Relaxed crystal structures

Li2InPO2N2 (Pmn21), relaxed in HSE06:
{"group": "Pmn2_1", "cell": {"a": 6.289, "b": 5.56, "c": 5.044}, "sites": [["Li", "4b", 0.2528, 0.1619, 0], ["In", "2a", 0, 0.3277, 0.5029], ["P", "2a", 0, 0.6857, 0.9974], ["O", "2a", 0, 0.4038, 0.0762], ["O", "2a", 0, 0.6789, 0.6798], ["N", "4b", 0.2099, 0.8149, 0.1033]]}

Li2AgPO4 (Pmn21), relaxed in HSE06:
{"group": "Pmn2_1", "cell": {"a": 6.707, "b": 5.185, "c": 5.1}, "sites": [["Li", "4b", 0.251, 0.1795, 0], ["Ag", "2a", 0, 0.3063, 0.4973], ["P", "2a", 0, 0.7003, 0.9961], ["O", "2a", 0, 0.4058, 0.0473], ["O", "2a", 0, 0.7472, 0.6977], ["O", "4b", 0.1849, 0.8278, 0.1218]]}

Na2AgPO4 (Pmn21), relaxed in HSE06:
{"group": "Pmn2_1", "cell": {"a": 6.805, "b": 5.885, "c": 5.56}, "sites": [["Na", "4b", 0.2459, 0.1806, 0], ["Ag", "2a", 0, 0.3424, 0.5024], ["P", "2a", 0, 0.6831, 0.9975], ["O", "2a", 0, 0.4329, 0.0808], ["O", "2a", 0, 0.6943, 0.7208], ["O", "4b", 0.1846, 0.8074, 0.0949]]}

LiAg2PO4 (Pmn21), relaxed in HSE06:
{"group": "Pmn2_1", "cell": {"a": 6.132, "b": 6.129, "c": 5.394}, "sites": [["Ag", "4b", 0.244, 0.1532, 0], ["Li", "2a", 0, 0.3692, 0.4918], ["P", "2a", 0, 0.6546, 0.991], ["O", "2a", 0, 0.4374, 0.1338], ["O", "2a", 0, 0.6166, 0.7093], ["O", "4b", 0.209, 0.7839, 0.0617]]}

Li2AuPO4 (Pmn21), relaxed in HSE06:
{"group": "Pmn2_1", "cell": {"a": 6.419, "b": 5.557, "c": 5.38}, "sites": [["Li", "4b", 0.2471, 0.2047, 0], ["Au", "2a", 0, 0.2235, 0.5404], ["P", "2a", 0, 0.6896, 0.9713], ["O", "2a", 0, 0.4239, 0.0412], ["O", "2a", 0, 0.7259, 0.6906], ["O", "4b", 0.1874, 0.8261, 0.0926]]}

Li2CdPO3N (Pmn21), relaxed in HSE06:
{"group": "Pmn2_1", "cell": {"a": 6.485, "b": 5.212, "c": 5.188}, "sites": [["Li", "4b", 0.2518, 0.1683, 0], ["Cd", "2a", 0, 0.346, 0.5069], ["P", "2a", 0, 0.6881, 0.9873], ["O", "2a", 0, 0.3968, 0.0761], ["N", "2a", 0, 0.7184, 0.6862], ["O", "4b", 0.1914, 0.8197, 0.12]]}

Ag2HPO4 (Pmn21), relaxed in r2SCAN:
{"group": "Pmn2_1", "cell": {"a": 6.132, "b": 6.066, "c": 5.348}, "sites": [["Ag", "4b", 0.2467, 0.1036, 0.05], ["H", "2a", 0, 0.481, 0.6799], ["P", "2a", 0, 0.6234, 1.0591], ["O", "2a", 0, 0.3854, 0.1404], ["O", "2a", 0, 0.6282, 0.7535], ["O", "4b", 0.208, 0.7455, 0.1365]]}

Zn2GaPN4 (Pmn21), relaxed in HSE06:
{"group": "Pmn2_1", "cell": {"a": 6.08, "b": 5.494, "c": 5.097}, "sites": [["Zn", "4b", 0.2479, 0.1679, 0], ["Ga", "2a", 0, 0.3531, 0.5005], ["P", "2a", 0, 0.6678, 0.9996], ["N", "2a", 0, 0.3895, 0.1207], ["N", "2a", 0, 0.6618, 0.6773], ["N", "4b", 0.2246, 0.8133, 0.1016]]}
